Relaxed structures from a DFT study of the reaction Si-O + H2 → Si-H + H-O of one molecule with one Si-O bond in amorphous silicon oxycarbide with 9% C and no H (modelled as Si42C10O64)

They can include metastable forms, forms that only their symmetry keeps from distorting, and reference structures, such as a clean host or a free molecule. Many lattices were held, and may come from another functional. Learned potentials proposed many of the starting structures, and made any amorphous part.

A cell of the film with the gas or its products, at a minimum along the reaction's path (10 C, 2 H, 64 O and 42 Si atoms), relaxed in r2SCAN+rVV10:
118
Lattice="12.1767 0.158 0.2167 0.1586 11.6059 -0.4266 0.2166 -0.4225 12.1184" pbc="T T T"
Si 0.776 10.438 -0.284
O 0.683 0.444 0.067
Si 2.327 4.013 0.115
O 7.176 9.404 0.188
Si 4.431 5.979 0.264
C 4.853 7.799 0.518
C 3.671 2.768 0.56
Si 3.061 8.554 0.627
Si 11.883 4.804 0.828
Si 5.403 3.265 0.926
O 3.415 0.115 1.037
O 6.397 1.955 1.041
O 10.699 5.871 1.009
C 11.34 3.027 1.133
C 1.645 7.403 1.094
Si 9.395 2.838 1.223
O 0.486 10.042 1.258
C 8.289 4.471 1.39
Si 7.668 9.848 1.637
O 7.498 11.413 1.615
C 1.242 4.499 1.666
Si 3.106 1.516 1.797
O 3.762 5.705 1.81
O 3.103 9.595 1.871
Si 9.496 5.641 2.016
Si 0.523 8.593 1.97
O 9.211 9.662 2.063
O 1.548 1.726 2.219
O 11.237 8.099 2.216
Si 7.244 1.355 2.325
Si 2.184 6.008 2.258
Si 5.692 7.716 2.301
Si 0.476 2.943 2.388
O 5.66 3.85 2.45
O 8.883 7.067 2.398
O 8.731 2.004 2.479
O 6.351 6.277 2.58
O 6.843 8.832 2.58
Si 6.957 4.771 2.721
Si 9.772 8.355 2.794
O 5.189 10.815 2.969
O 3.908 1.548 3.206
Si 4.012 9.714 3.183
O 10.15 4.912 3.325
O 4.58 8.2 3.408
O 0.906 8.798 3.532
O 6.462 1.448 3.758
O 1.979 6.47 3.834
Si 5.047 0.722 4.011
O 12.166 3.092 4.159
O 7.665 4.532 4.173
O 9.757 8.402 4.402
O 3.111 10.297 4.36
Si 9.226 4.599 4.638
Si 1.098 7.629 4.637
O 9.78 3.213 5.271
O 11.863 7.089 5.257
Si 10.273 7.329 5.498
Si 3.443 11.378 5.523
O 4.676 0.536 5.593
Si 11.372 2.96 5.573
O 9.477 5.906 5.555
O 2.129 0.894 5.938
O 1.697 8.378 5.955
O 11.719 1.553 6.317
O 11.748 4.114 6.655
O 3.309 10.429 6.847
Si 0.84 0.843 6.922
O 9.936 8 6.908
O 0.775 10.848 6.85
Si 1.874 9.621 7.007
Si 11.107 4.511 8.102
O 1.275 1.806 8.162
O 9.554 3.999 8.246
O 11.262 6.116 8.213
Si 10.306 7.407 8.353
O 1.82 8.959 8.473
O 2.323 4.307 8.791
O 7.013 3.322 9.122
O 11.006 8.681 9.055
Si 1.29 3.077 9.206
O 4.926 4.895 9.157
O 3.333 6.935 9.217
O 8.999 6.88 9.157
H 1.071 11.226 9.206
Si 8.626 3.242 9.345
O 11.953 3.818 9.287
O 9.102 1.689 9.449
Si 3.398 5.311 9.53
H 1.631 -0.255 9.741
Si 2.281 8.098 9.742
O 4.62 2.444 9.957
Si 5.672 3.701 9.973
O 9.841 10.919 10.077
O 6.846 7.832 10.216
O 1.112 7.149 10.386
Si 10.541 9.481 10.377
O 3.64 0.125 10.604
Si 8.388 7.392 10.562
Si 9.842 0.915 10.663
O 11.422 1.29 10.68
O 8.826 3.949 10.789
Si 3.535 1.709 10.932
C 1.776 2.423 10.902
O 9.481 8.487 11.089
O 5.299 9.805 11.063
O 11.866 9.714 11.233
C 2.635 9.196 11.254
Si 3.886 10.547 11.283
O 0.47 4.914 11.351
C 3.142 5.172 11.356
Si 6.091 8.474 11.508
Si 0.324 1.448 11.648
Si 1.539 6.132 11.584
O 8.205 6.252 11.704
C 6.022 4.241 11.787
Si 7.871 4.667 11.906
O 9.231 1.465 12.062

A cell of the film after the reaction (10 C, 2 H, 64 O and 42 Si atoms), relaxed in r2SCAN+rVV10:
118
Lattice="12.1767 0.158 0.2167 0.1586 11.6059 -0.4266 0.2166 -0.4225 12.1184" pbc="T T T"
Si 2.376 4.059 0.129
O 7.242 9.483 0.154
Si 4.487 6.043 0.261
C 4.899 7.873 0.513
C 3.726 2.826 0.563
Si 3.101 8.617 0.622
Si 11.929 4.874 0.847
Si 5.46 3.336 0.937
O 3.472 0.17 1.02
O 10.767 5.967 1.044
O 6.433 2.016 1.062
C 1.688 7.457 1.089
O 0.425 10.033 1.124
C 11.382 3.1 1.162
Si 9.434 3.005 1.317
C 8.344 4.615 1.41
Si 7.741 9.926 1.604
O 7.591 11.493 1.624
C 1.295 4.556 1.678
Si 3.154 1.568 1.781
O 3.813 5.77 1.805
Si 0.554 8.65 1.949
O 3.111 9.669 1.858
Si 9.56 5.755 2.054
O 9.273 9.719 2.075
O 1.584 1.76 2.161
Si 7.299 1.433 2.338
Si 2.238 6.069 2.259
Si 5.737 7.81 2.293
O 11.283 8.141 2.323
Si 0.522 2.982 2.373
O 8.763 2.127 2.538
O 5.732 3.937 2.454
O 8.935 7.153 2.502
O 6.889 8.927 2.547
O 6.383 6.375 2.607
Si 7.014 4.88 2.736
Si 9.819 8.45 2.878
O 5.215 10.895 2.937
O 3.934 1.62 3.201
Si 4.036 9.801 3.161
O 10.223 4.977 3.338
O 4.618 8.296 3.392
O 0.992 8.893 3.5
O 6.499 1.514 3.761
O 2.04 6.552 3.828
Si 5.081 0.795 3.996
O 12.207 3.054 4.137
O 7.737 4.639 4.185
O 3.141 10.385 4.342
O 9.796 8.525 4.493
Si 1.169 7.726 4.617
Si 9.3 4.68 4.655
O 11.933 7.199 5.25
O 9.835 3.271 5.263
Si 11.408 2.889 5.538
O 4.713 0.608 5.576
O 9.563 5.994 5.572
Si 10.354 7.428 5.554
Si 3.33 -0.158 5.944
O 1.778 8.447 5.948
O 2.16 0.948 5.967
O 11.733 1.468 6.278
O 11.863 3.952 6.67
O 3.39 10.483 6.832
Si 0.863 0.853 6.941
O 0.842 10.871 6.911
O 10.093 8.048 7.019
Si 1.964 9.674 7.016
Si 11.124 4.316 8.07
O 11.219 5.908 8.054
O 1.284 1.798 8.202
O 9.58 3.807 8.195
Si 10.344 7.193 8.358
O 1.922 9.036 8.494
H 10.415 10.063 8.747
O 2.339 4.331 8.807
O 7.018 3.308 9.118
O 4.959 4.911 9.143
O 8.963 6.778 9.086
Si 1.321 3.085 9.233
O 3.399 6.957 9.196
O 11.968 3.785 9.332
O 11.335 8.084 9.297
Si 8.622 3.199 9.363
Si 3.437 5.329 9.524
O 9.044 1.643 9.558
Si 2.402 8.15 9.737
H 12.015 7.624 9.852
O 4.638 2.486 9.976
Si 5.704 3.73 9.981
O 6.842 7.864 10.185
Si 10.493 9.7 10.173
O 1.209 7.176 10.363
Si 8.398 7.431 10.466
O 3.62 0.166 10.586
O 11.388 1.359 10.729
O 8.842 4.063 10.719
O 9.733 11.076 10.73
O 9.457 8.591 10.817
Si 9.795 1.014 10.853
Si 3.555 1.746 10.943
C 1.803 2.466 10.93
O 11.939 9.756 10.967
O 5.339 9.868 11.043
C 2.683 9.233 11.243
Si 3.918 10.598 11.268
O 0.503 4.983 11.357
C 3.195 5.214 11.355
Si 6.146 8.544 11.492
Si 1.607 6.164 11.597
Si 0.334 1.492 11.655
O 8.265 6.349 11.683
Si 0.972 10.031 11.707
C 6.078 4.306 11.786
Si 7.933 4.758 11.889
O 0.932 0.039 12.098
O 9.184 1.801 12.114

A cell of the film with the gas or its products, at a minimum along the reaction's path (10 C, 2 H, 64 O and 42 Si atoms), relaxed in r2SCAN+rVV10:
118
Lattice="11.5211 0.0333 0.2848 0.0338 11.5168 0.5109 0.2905 0.5199 11.7174" pbc="T T T"
O 0.277 8.838 0.466
Si 11.073 0.756 0.59
Si 7.925 7.43 0.646
O 4.888 2.672 0.837
C 4.317 5.532 0.865
O 9.738 1.362 1.316
O 1.634 4.477 1.4
Si 0.423 3.352 1.49
O 6.99 4.52 1.504
O 11.368 6.461 1.464
O 2.727 1.271 1.582
Si 9.986 5.618 1.625
O 6.63 7.105 1.575
O 8.787 8.442 1.6
Si 5.901 5.713 1.872
O 10.479 4.116 1.956
Si 0.536 9.307 1.991
Si 4 2.161 2.088
Si 2.961 5.138 2.13
C 0.271 11.139 2.162
O 7.419 1.435 2.34
Si 1.498 0.673 2.512
O 1.991 8.862 2.528
Si 8.93 1.062 2.663
O 9.269 6.27 2.921
O 4.89 1.145 2.985
C 0.765 2.333 3.068
C 3.586 3.677 3.147
O 2.601 6.453 3.056
Si 9.206 7.903 3.1
Si 6.336 1.621 3.51
O 5.556 5.615 3.45
C 10.762 8.706 3.614
O 9.075 11 3.577
Si 2.475 7.931 3.767
Si 10.586 10.51 3.832
O 6.313 3.173 3.877
O 9.56 1.762 3.984
Si 2.102 3.209 4.087
Si 5.105 4.196 4.116
O 2.188 11.22 4.174
O 8.104 8.078 4.261
O 3.905 8.557 4.258
Si 10.906 2.383 4.615
O 1.411 4.569 4.676
O 6.816 0.819 4.79
O 10.444 3.873 5.092
O 2.567 2.208 5.292
Si 11.195 8.023 5.338
C 1.425 8.446 5.33
Si 1.359 10.361 5.305
O 11.307 10.85 5.261
O 11.02 6.406 5.405
O 5.05 4.317 5.723
Si 11.511 4.91 5.704
O 3.607 6.479 5.682
O 5.9 7.724 5.652
Si 4.333 7.96 5.705
Si 7.382 8.301 5.669
O 7.341 9.884 5.931
O 11.573 1.733 5.985
Si 1.561 1.374 6.254
O 4.96 10.918 6.406
Si 6.559 11.209 6.377
Si 4.173 5.285 6.638
O 10.34 8.612 6.626
O 8.076 7.573 6.935
C 1.93 11.079 6.876
O 0.27 4.573 6.991
O 2.956 4.423 7.21
Si 1.864 8.076 7.192
C 3.673 8.636 7.364
Si 3.706 10.568 7.379
O 1.844 1.786 7.804
O 5.001 6.069 7.785
O 1.642 6.582 7.804
Si 9.234 8.307 7.798
O 7.186 11.729 7.764
Si 1.576 4.952 7.872
O 0.866 8.973 8.181
Si 0.911 10.579 8.38
Si 4.632 7.476 8.526
O 8.684 9.67 8.499
O 3.968 11.577 8.682
Si 2.654 0.814 8.868
O 11.054 11.46 8.855
O 9.717 7.299 8.968
O 5.986 8.221 9.015
Si 7.829 10.962 9.029
O 1.569 4.222 9.3
O 8.735 0.435 9.375
Si 10.293 0.821 9.53
O 10.455 2.448 9.493
O 1.754 11.025 9.717
O 3.865 6.97 9.866
O 10.695 5.059 9.988
O 6.538 10.577 9.959
O 2.846 1.808 10.106
Si 10.292 6.602 10.311
Si 6.224 9.06 10.392
Si 2.208 3.288 10.469
H 9.938 9.435 10.501
Si 10.53 3.59 10.673
O 11.685 7.396 10.665
O 3.592 4.127 10.809
O 6.485 4.754 10.871
O 7.627 8.606 11.032
H 10.261 9.691 11.119
O 8.996 3.712 11.343
Si 3.998 7.402 11.432
O 4.956 8.752 11.376
C 0.59 2.976 11.529
O 10.934 11.949 11.503
Si 4.983 4.496 11.587
Si 7.946 4.908 11.718
C 9.153 6.433 11.811
O 2.46 7.679 11.834
Si 0.864 7.818 11.752

A cell of the film after the reaction (10 C, 2 H, 64 O and 42 Si atoms), relaxed in r2SCAN+rVV10:
118
Lattice="11.5211 0.0333 0.2848 0.0338 11.5168 0.5109 0.2905 0.5199 11.7174" pbc="T T T"
O 0.246 8.862 0.474
Si 11.253 0.775 0.648
Si 7.927 7.41 0.645
O 4.859 2.691 0.829
C 4.304 5.552 0.877
O 9.741 1.184 1.135
O 1.655 4.493 1.431
Si 0.465 3.363 1.521
O 6.96 4.517 1.531
O 11.373 6.464 1.451
O 2.74 1.233 1.618
Si 9.998 5.598 1.617
O 6.633 7.107 1.585
O 8.809 8.416 1.586
Si 5.888 5.723 1.887
O 10.507 4.105 1.969
Si 0.524 9.285 2.037
Si 4.006 2.155 2.089
Si 2.981 5.13 2.164
C 0.294 11.122 2.248
O 7.46 1.476 2.261
Si 8.958 1.02 2.537
O 1.983 8.818 2.525
Si 1.526 0.651 2.577
O 4.937 1.137 2.929
O 9.288 6.24 2.917
C 0.796 2.325 3.088
O 2.594 6.431 3.085
Si 9.21 7.87 3.09
C 3.602 3.654 3.18
Si 6.382 1.617 3.449
O 5.551 5.6 3.464
O 9.06 10.976 3.533
C 10.75 8.685 3.627
O 9.614 1.752 3.831
Si 2.462 7.906 3.784
O 6.34 3.148 3.899
Si 10.563 10.495 3.855
Si 2.113 3.189 4.124
Si 5.13 4.174 4.138
O 8.096 8.006 4.238
O 2.186 11.188 4.237
O 3.9 8.512 4.261
Si 10.902 2.364 4.583
O 6.827 0.725 4.683
O 1.409 4.553 4.688
O 10.434 3.846 5.074
O 2.519 2.175 5.339
C 1.409 8.409 5.336
Si 1.311 10.321 5.332
O 11.261 10.812 5.293
O 11 6.37 5.413
Si 11.177 7.986 5.356
O 5.876 7.546 5.606
Si 7.328 8.2 5.623
O 5.074 4.311 5.745
Si 11.501 4.875 5.706
O 3.563 6.434 5.711
Si 4.328 7.897 5.701
O 7.151 9.781 5.791
O 11.507 1.688 5.969
O 4.738 10.906 6.13
Si 6.352 11.105 6.183
Si 1.482 1.331 6.269
O 10.318 8.57 6.638
Si 4.179 5.261 6.666
O 8.044 7.54 6.91
C 1.842 11.039 6.895
O 0.27 4.526 6.99
O 2.98 4.369 7.24
Si 1.88 8.022 7.19
C 3.683 8.622 7.343
Si 3.643 10.572 7.296
O 6.762 11.512 7.658
O 1.736 1.725 7.829
O 4.996 6.072 7.806
O 1.658 6.527 7.802
Si 9.185 8.281 7.792
Si 1.582 4.899 7.869
O 0.889 8.888 8.196
O 8.596 9.658 8.427
Si 0.9 10.492 8.42
Si 4.643 7.496 8.531
O 3.97 11.635 8.544
O 8.64 0.704 8.644
Si 2.655 0.782 8.831
Si 7.709 10.987 8.833
O 9.663 7.264 8.969
O 5.982 8.281 9.011
O 11.019 11.245 9.042
O 1.541 4.178 9.301
Si 10.013 0.631 9.545
O 1.891 10.895 9.672
O 10.367 2.238 9.764
O 3.891 6.991 9.879
O 10.649 4.981 10.03
O 6.631 10.62 10.023
O 2.857 1.787 10.068
Si 10.251 6.548 10.304
Si 6.261 9.098 10.399
Si 2.217 3.264 10.463
O 11.611 7.415 10.663
Si 10.488 3.511 10.768
O 3.588 4.132 10.789
O 6.476 4.769 10.884
O 7.654 8.582 11.022
H 9.498 11.374 11.184
H 0.369 10.953 11.333
O 8.965 3.689 11.447
Si 4.001 7.441 11.439
O 4.985 8.776 11.385
O 11.683 11.937 11.5
C 0.639 2.996 11.585
Si 4.966 4.517 11.583
Si 0.842 7.827 11.73
Si 7.924 4.9 11.754
C 9.142 6.405 11.823
O 2.443 7.731 11.791

A cell of the film with the gas or its products, at a minimum along the reaction's path (10 C, 2 H, 64 O and 42 Si atoms), relaxed in r2SCAN+rVV10:
118
Lattice="11.5211 0.0333 0.2848 0.0338 11.5168 0.5109 0.2905 0.5199 11.7174" pbc="T T T"
O 0.249 8.828 0.439
Si 11.064 0.72 0.565
Si 7.916 7.413 0.614
O 4.878 2.649 0.807
C 4.295 5.513 0.829
O 9.727 1.33 1.284
H 6.321 10.569 1.307
O 1.619 4.45 1.37
O 11.357 6.427 1.402
Si 0.411 3.324 1.461
O 6.967 4.503 1.471
O 6.612 7.092 1.532
O 2.719 1.245 1.555
Si 9.973 5.592 1.583
O 8.794 8.414 1.559
H 5.981 10.041 1.71
Si 5.881 5.7 1.834
O 10.467 4.09 1.919
Si 0.527 9.285 1.962
Si 3.992 2.138 2.058
Si 2.946 5.113 2.098
C 0.263 11.114 2.141
O 7.413 1.411 2.31
Si 1.491 0.648 2.486
O 1.984 8.837 2.49
Si 8.922 1.034 2.635
O 9.269 6.245 2.885
O 4.883 1.126 2.96
C 0.757 2.309 3.042
O 2.585 6.429 3.022
C 3.576 3.655 3.115
Si 9.206 7.878 3.062
O 5.541 5.6 3.413
Si 6.33 1.603 3.48
C 10.759 8.68 3.587
O 9.068 10.972 3.551
Si 2.466 7.908 3.732
O 6.308 3.158 3.837
Si 10.58 10.484 3.808
O 9.555 1.735 3.955
Si 2.095 3.185 4.058
Si 5.097 4.177 4.077
O 2.182 11.195 4.148
O 8.093 8.061 4.211
O 3.899 8.531 4.22
Si 10.899 2.357 4.588
O 1.405 4.545 4.649
O 6.814 0.805 4.761
O 10.438 3.847 5.064
O 11.302 10.822 5.237
O 2.561 2.182 5.262
Si 11.192 7.996 5.311
C 1.423 8.419 5.299
Si 1.355 10.334 5.278
O 11.015 6.379 5.374
O 3.6 6.455 5.649
O 5.895 7.698 5.605
Si 7.375 8.281 5.621
O 5.043 4.291 5.685
Si 11.505 4.884 5.676
Si 4.33 7.934 5.668
O 7.332 9.863 5.888
O 11.566 1.703 5.958
Si 1.555 1.348 6.225
Si 6.563 11.191 6.346
O 4.963 10.905 6.383
Si 4.168 5.258 6.602
O 10.34 8.58 6.602
C 1.927 11.053 6.849
O 8.069 7.552 6.884
O 0.263 4.551 6.965
O 2.953 4.395 7.18
Si 1.87 8.047 7.161
C 3.68 8.61 7.331
Si 3.707 10.545 7.351
O 5.005 6.039 7.744
O 7.212 11.701 7.727
O 1.836 1.758 7.777
Si 1.573 4.924 7.842
O 1.644 6.555 7.776
Si 9.224 8.27 7.764
O 0.875 8.943 8.15
Si 0.909 10.547 8.354
Si 4.64 7.442 8.491
O 8.691 9.631 8.482
O 3.964 11.554 8.654
Si 2.648 0.786 8.84
O 11.044 11.411 8.846
O 9.679 7.232 8.917
O 6 8.167 8.994
Si 7.83 10.922 8.998
O 1.562 4.19 9.268
Si 10.285 0.777 9.519
O 10.441 2.406 9.485
O 1.754 10.994 9.689
O 3.862 6.936 9.822
O 6.516 10.544 9.897
O 8.762 11.897 9.881
O 10.704 5.037 9.988
O 2.837 1.779 10.08
Si 10.26 6.577 10.276
Si 2.195 3.257 10.441
Si 6.226 9.031 10.359
O 11.606 7.451 10.62
Si 10.519 3.559 10.656
O 3.577 4.099 10.781
O 6.467 4.729 10.837
O 7.645 8.625 11.005
O 8.979 3.689 11.315
O 4.951 8.718 11.336
Si 3.977 7.379 11.387
C 0.58 2.943 11.502
O 10.927 11.897 11.486
Si 4.967 4.473 11.556
Si 7.927 4.884 11.687
Si 0.832 7.819 11.702
C 9.127 6.407 11.777
O 2.43 7.666 11.759

A cell of the film after the reaction (10 C, 2 H, 64 O and 42 Si atoms), relaxed in r2SCAN+rVV10:
118
Lattice="11.5211 0.0333 0.2848 0.0338 11.5168 0.5109 0.2905 0.5199 11.7174" pbc="T T T"
O 0.309 8.818 0.472
Si 11.102 0.717 0.62
Si 7.796 7.532 0.625
O 4.893 2.561 0.851
C 4.275 5.384 0.909
O 9.74 1.301 1.309
O 11.254 6.432 1.417
Si 0.379 3.336 1.53
O 1.585 4.455 1.487
O 6.968 4.488 1.501
O 2.711 1.236 1.605
Si 9.879 5.595 1.589
O 6.58 7.073 1.6
O 8.764 8.425 1.603
O 10.414 4.093 1.914
Si 5.866 5.671 1.879
Si 0.557 9.268 2
Si 3.995 2.102 2.114
Si 2.95 5.066 2.184
C 0.28 11.097 2.191
O 7.441 1.445 2.304
Si 1.489 0.641 2.538
O 2.01 8.817 2.534
Si 8.936 1.031 2.668
O 9.211 6.227 2.915
O 4.896 1.082 2.992
C 0.75 2.298 3.104
O 2.634 6.408 3.092
Si 9.199 7.861 3.082
C 3.593 3.61 3.192
Si 6.345 1.59 3.468
O 5.551 5.565 3.466
C 10.77 8.656 3.601
O 9.087 10.972 3.599
Si 2.504 7.895 3.775
Si 10.595 10.462 3.848
O 6.301 3.116 3.926
O 9.563 1.738 3.991
Si 2.106 3.158 4.116
Si 5.11 4.162 4.164
O 2.203 11.196 4.192
O 8.116 8.042 4.258
O 3.917 8.538 4.285
O 6.872 0.723 4.678
Si 10.907 2.334 4.655
O 1.44 4.529 4.698
O 10.466 3.823 5.152
O 2.573 2.179 5.337
Si 11.223 7.961 5.308
C 1.444 8.402 5.328
Si 1.387 10.318 5.317
O 11.328 10.795 5.279
O 11.054 6.346 5.397
O 5.908 7.716 5.637
Si 11.549 4.862 5.735
O 3.629 6.465 5.748
Si 4.345 7.946 5.737
Si 7.398 8.248 5.661
O 5.105 4.34 5.774
O 11.581 1.669 6.02
O 7.416 9.823 5.951
Si 1.574 1.331 6.287
Si 6.7 11.189 6.341
O 10.348 8.528 6.583
O 5.108 10.931 6.55
Si 4.266 5.32 6.723
O 8.06 7.516 6.94
C 1.993 11.049 6.884
O 0.345 4.531 7.017
Si 1.882 8.041 7.187
O 3.069 4.444 7.332
C 3.681 8.637 7.382
Si 3.771 10.548 7.403
O 7.56 11.796 7.577
O 1.877 1.728 7.841
O 5.104 6.173 7.828
O 1.656 6.562 7.831
Si 9.272 8.205 7.76
Si 1.636 4.93 7.916
O 0.857 8.939 8.149
Si 0.971 10.53 8.38
O 8.845 9.595 8.498
Si 4.622 7.534 8.633
O 4.04 11.564 8.738
Si 2.679 0.762 8.912
O 9.695 7.152 8.896
Si 8.095 10.967 8.856
O 11.148 11.46 8.867
O 1.568 4.161 9.325
O 5.751 8.485 9.277
H 5.913 11.333 9.359
O 10.493 2.442 9.547
Si 10.403 0.813 9.556
O 6.636 10.713 9.585
O 1.831 10.931 9.718
O 3.802 6.868 9.872
O 8.896 11.895 9.886
O 10.748 5.066 10.111
O 2.819 1.739 10.165
Si 10.227 6.595 10.314
Si 2.188 3.234 10.508
O 11.534 7.525 10.645
Si 10.539 3.58 10.741
Si 5.892 9.366 10.72
O 3.577 4.046 10.842
O 6.442 4.672 10.872
O 7.434 8.998 11.214
H 5.238 10.598 11.225
O 8.985 3.72 11.359
Si 3.899 7.202 11.473
O 11.036 11.904 11.512
C 0.589 2.945 11.577
Si 4.967 4.396 11.626
Si 7.896 4.899 11.702
Si 0.785 7.792 11.738
O 4.848 8.465 11.656
C 9.018 6.485 11.754
O 2.341 7.455 11.823
